Relaxed structures: Fm-3m MgO(100) on Pnma SrHfO3(010)

4 cells of MgO(100) on 1 of SrHfO3(010), with [01-1] along [001]; the film is strained by −2.4% and −2.6% in the plane and +1.7% along its normal. The learned potential PET-MAD placed the film on the substrate, for up to three pairs of terminations. DFT then relaxed up to 6 Å on each side of the interface, with the rest of the substrate held and the rest of the film rigid, and the same atoms of each slab alone.

The interface (10 Hf, 36 Mg, 66 O and 10 Sr atoms), relaxed in r2SCAN+rVV10:
122
Lattice="5.7614 0 0 0 5.779 0 0 0 51.2" pbc="T T F"
O 3.241 2.734 6.776
O 5.402 5.622 6.776
Sr 2.999 0.218 6.916
Sr 5.648 3.11 6.92
O 1.177 1.712 8.538
O 1.706 4.602 8.539
Hf 0.015 0.022 8.772
Hf 2.866 2.91 8.772
O 4.068 1.192 9.059
O 4.577 4.08 9.06
O 0.386 0.096 10.855
Sr 5.743 2.741 10.871
O 2.497 2.986 10.855
Sr 2.902 5.629 10.87
O 4.139 1.263 12.595
O 4.503 4.152 12.595
Hf 0 0 12.886
Hf 2.881 2.889 12.886
O 1.258 1.627 13.177
O 1.622 4.516 13.177
Sr 2.851 0.141 14.922
O 3.273 2.81 14.922
Sr 0.03 3.031 14.922
O 5.369 5.7 14.922
O 1.258 1.627 16.668
O 1.622 4.516 16.668
Hf 0 0 16.959
Hf 2.881 2.889 16.959
O 4.139 1.263 17.25
O 4.503 4.152 17.25
O 0.393 0.079 18.996
Sr 5.731 2.748 18.996
O 2.488 2.969 18.996
Sr 2.91 5.638 18.996
O 4.113 1.239 20.763
O 4.53 4.129 20.757
Hf 2.867 2.881 21.022
Hf 0.014 5.769 21.022
O 1.209 1.678 21.319
O 1.674 4.569 21.314
O 3.214 2.852 23.063
O 5.431 5.726 23.063
Sr 2.877 0.07 23.174
Sr 0.006 2.961 23.177
O 1.435 1.466 24.954
O 1.448 4.355 24.97
Hf 5.739 0.022 25.054
Hf 2.907 2.911 25.054
O 4.318 1.453 25.246
O 4.328 4.342 25.25
O 0.025 0.012 27.255
O 2.86 2.9 27.255
Mg 1.443 1.457 27.409
Mg 4.322 1.456 27.364
Mg 1.442 4.346 27.401
Mg 4.324 4.346 27.365
O 2.874 0.011 27.522
O 0.012 2.9 27.521
Mg 2.886 0.01 29.542
Mg 0 2.901 29.542
O 4.324 4.345 29.55
Mg 0.001 0.011 29.586
O 1.443 1.456 29.559
O 4.324 1.456 29.55
Mg 2.885 2.901 29.586
O 1.443 4.345 29.558
O 0.002 0.011 31.691
O 2.884 0.01 31.695
Mg 1.443 1.455 31.692
Mg 4.324 1.455 31.692
O 0.002 2.9 31.695
O 2.884 2.9 31.691
Mg 1.443 4.345 31.692
Mg 4.324 4.345 31.692
Mg 0.003 0.01 33.824
Mg 2.884 0.01 33.824
O 1.443 1.455 33.824
O 4.324 1.455 33.824
Mg 0.003 2.9 33.824
Mg 2.884 2.9 33.824
O 1.443 4.344 33.824
O 4.324 4.344 33.824
O 0.003 0.01 35.952
O 2.884 0.01 35.952
Mg 1.443 1.455 35.952
Mg 4.324 1.455 35.952
O 0.003 2.9 35.952
O 2.884 2.9 35.952
Mg 1.443 4.344 35.952
Mg 4.324 4.344 35.952
Mg 0.003 0.01 38.079
Mg 2.884 0.01 38.079
O 1.443 1.455 38.079
O 4.324 1.455 38.079
Mg 0.003 2.9 38.079
Mg 2.884 2.9 38.079
O 1.443 4.344 38.079
O 4.324 4.344 38.079
O 0.001 0.01 40.189
O 2.882 0.01 40.189
Mg 1.442 1.455 40.209
Mg 4.322 1.455 40.209
O 0.001 2.9 40.189
O 2.882 2.9 40.189
Mg 1.442 4.344 40.209
Mg 4.322 4.344 40.209
Mg 0 0.01 42.332
Mg 2.881 0.01 42.332
O 1.44 1.454 42.313
O 4.321 1.454 42.313
Mg 0 2.899 42.332
Mg 2.881 2.899 42.332
O 1.44 4.344 42.313
O 4.321 4.344 42.313
O 0.001 0.01 44.463
O 2.881 0.01 44.463
Mg 1.44 1.455 44.452
Mg 4.321 1.455 44.452
O 0.001 2.9 44.463
O 2.881 2.9 44.463
Mg 1.44 4.344 44.452
Mg 4.321 4.344 44.452

The strained slab of Fm-3m MgO(100) alone (36 Mg and 36 O atoms), relaxed in r2SCAN+rVV10:
72
Lattice="5.7614 0 0 0 5.779 0 0 0 30.24" pbc="T T F"
O 0.007 0.007 6.568
O 2.888 0.007 6.568
Mg 1.447 1.452 6.606
Mg 4.328 1.452 6.606
O 0.007 2.897 6.568
O 2.888 2.897 6.568
Mg 1.447 4.341 6.606
Mg 4.328 4.341 6.606
Mg 0.007 0.007 8.721
Mg 2.888 0.007 8.721
O 1.447 1.452 8.727
O 4.328 1.452 8.727
Mg 0.007 2.897 8.721
Mg 2.888 2.897 8.721
O 1.447 4.341 8.727
O 4.328 4.341 8.727
O 0.007 0.007 10.859
O 2.888 0.007 10.859
Mg 1.447 1.452 10.859
Mg 4.328 1.452 10.859
O 0.007 2.897 10.859
O 2.888 2.897 10.859
Mg 1.447 4.341 10.859
Mg 4.328 4.341 10.859
Mg 0.007 0.007 12.992
Mg 2.888 0.007 12.992
O 1.448 1.452 12.992
O 4.328 1.452 12.992
Mg 0.007 2.897 12.992
Mg 2.888 2.897 12.992
O 1.448 4.341 12.992
O 4.328 4.341 12.992
O 0.007 0.007 15.12
O 2.888 0.007 15.12
Mg 1.448 1.452 15.12
Mg 4.328 1.452 15.12
O 0.007 2.897 15.12
O 2.888 2.897 15.12
Mg 1.448 4.341 15.12
Mg 4.328 4.341 15.12
Mg 0.007 0.007 17.247
Mg 2.888 0.007 17.247
O 1.448 1.452 17.247
O 4.328 1.452 17.247
Mg 0.007 2.897 17.247
Mg 2.888 2.897 17.247
O 1.448 4.341 17.247
O 4.328 4.341 17.247
O 0.006 0.007 19.357
O 2.886 0.007 19.357
Mg 1.446 1.452 19.378
Mg 4.327 1.452 19.378
O 0.006 2.897 19.357
O 2.886 2.897 19.357
Mg 1.446 4.341 19.378
Mg 4.327 4.341 19.378
Mg 0.005 0.007 21.5
Mg 2.885 0.007 21.5
O 1.445 1.452 21.481
O 4.325 1.452 21.481
Mg 0.005 2.896 21.5
Mg 2.885 2.896 21.5
O 1.445 4.341 21.481
O 4.325 4.341 21.481
O 0.005 0.007 23.631
O 2.886 0.007 23.631
Mg 1.445 1.452 23.62
Mg 4.325 1.452 23.62
O 0.005 2.897 23.631
O 2.886 2.897 23.631
Mg 1.445 4.341 23.62
Mg 4.325 4.341 23.62

The interface (10 Hf, 36 Mg, 66 O and 10 Sr atoms), relaxed in r2SCAN+rVV10:
122
Lattice="5.7614 0 0 0 5.779 0 0 0 51.2" pbc="T T F"
O 4.234 1.351 6.568
O 4.414 4.239 6.561
Hf 5.706 0.008 6.817
Hf 2.937 2.899 6.817
O 1.383 1.493 6.998
O 1.503 4.384 6.999
Sr 2.836 0.076 8.63
Sr 0.044 2.965 8.627
O 3.25 2.837 8.756
O 5.396 5.722 8.755
O 1.238 1.646 10.496
O 1.643 4.537 10.5
Hf 2.87 2.878 10.802
Hf 0.008 5.767 10.802
O 4.139 1.263 11.08
O 4.503 4.152 11.08
O 0.393 0.079 12.825
Sr 5.731 2.748 12.825
O 2.488 2.969 12.825
Sr 2.91 5.638 12.825
O 4.139 1.263 14.57
O 4.503 4.152 14.57
Hf 0 0 14.862
Hf 2.881 2.889 14.862
O 1.258 1.627 15.153
O 1.622 4.516 15.153
Sr 2.851 0.141 16.898
O 3.273 2.81 16.898
Sr 0.03 3.031 16.898
O 5.369 5.7 16.898
O 1.258 1.627 18.643
O 1.622 4.516 18.643
Hf 0 0 18.935
Hf 2.881 2.889 18.935
O 4.139 1.263 19.226
O 4.503 4.152 19.226
O 0.373 0.08 20.972
Sr 5.744 2.744 20.955
O 2.506 2.97 20.972
Sr 2.897 5.634 20.954
O 4.072 1.197 22.782
O 4.568 4.087 22.782
Hf 0.012 0.02 23.039
Hf 2.866 2.91 23.039
O 1.176 1.71 23.239
O 1.701 4.599 23.241
Sr 2.948 0.211 24.895
Sr 5.695 3.101 24.895
O 3.16 2.74 25.056
O 5.476 5.631 25.056
Mg 2.901 2.705 27.147
Mg 5.724 5.595 27.147
O 1.45 1.228 27.412
O 1.412 4.116 27.407
O 4.296 1.228 27.538
O 4.327 4.119 27.539
Mg 0.002 2.655 27.794
Mg 2.858 5.544 27.794
Mg 4.307 1.225 29.731
Mg 4.316 4.115 29.731
Mg 1.435 1.225 29.763
O 0 2.667 29.758
O 2.863 2.674 29.774
Mg 1.427 4.115 29.766
O 2.861 5.556 29.758
O 5.76 5.563 29.774
O 1.431 1.225 31.894
O 4.31 1.225 31.887
Mg 2.873 2.67 31.882
Mg 5.75 2.668 31.906
O 1.429 4.114 31.894
O 4.312 4.114 31.887
Mg 2.873 5.558 31.906
Mg 5.749 5.56 31.882
Mg 1.43 1.224 34.025
Mg 4.311 1.224 34.025
O 2.871 2.669 34.025
O 5.751 2.669 34.025
Mg 1.43 4.114 34.025
Mg 4.311 4.114 34.025
O 2.871 5.558 34.025
O 5.751 5.558 34.025
O 1.43 1.224 36.152
O 4.311 1.224 36.152
Mg 2.871 2.669 36.152
Mg 5.751 2.669 36.152
O 1.43 4.114 36.152
O 4.311 4.114 36.152
Mg 2.871 5.558 36.152
Mg 5.751 5.558 36.152
Mg 1.43 1.224 38.279
Mg 4.311 1.224 38.279
O 2.871 2.669 38.279
O 5.751 2.669 38.279
Mg 1.43 4.114 38.279
Mg 4.311 4.114 38.279
O 2.871 5.558 38.279
O 5.751 5.558 38.279
O 1.429 1.224 40.39
O 4.31 1.224 40.39
Mg 2.869 2.668 40.41
Mg 5.75 2.668 40.41
O 1.429 4.113 40.39
O 4.31 4.113 40.39
Mg 2.869 5.558 40.41
Mg 5.75 5.558 40.41
Mg 1.428 1.224 42.533
Mg 4.309 1.224 42.533
O 2.868 2.668 42.513
O 5.749 2.668 42.513
Mg 1.428 4.113 42.533
Mg 4.309 4.113 42.533
O 2.868 5.558 42.513
O 5.749 5.558 42.513
O 1.428 1.224 44.663
O 4.309 1.224 44.663
Mg 2.868 2.668 44.653
Mg 5.749 2.668 44.653
O 1.428 4.113 44.663
O 4.309 4.113 44.663
Mg 2.868 5.558 44.653
Mg 5.749 5.558 44.653
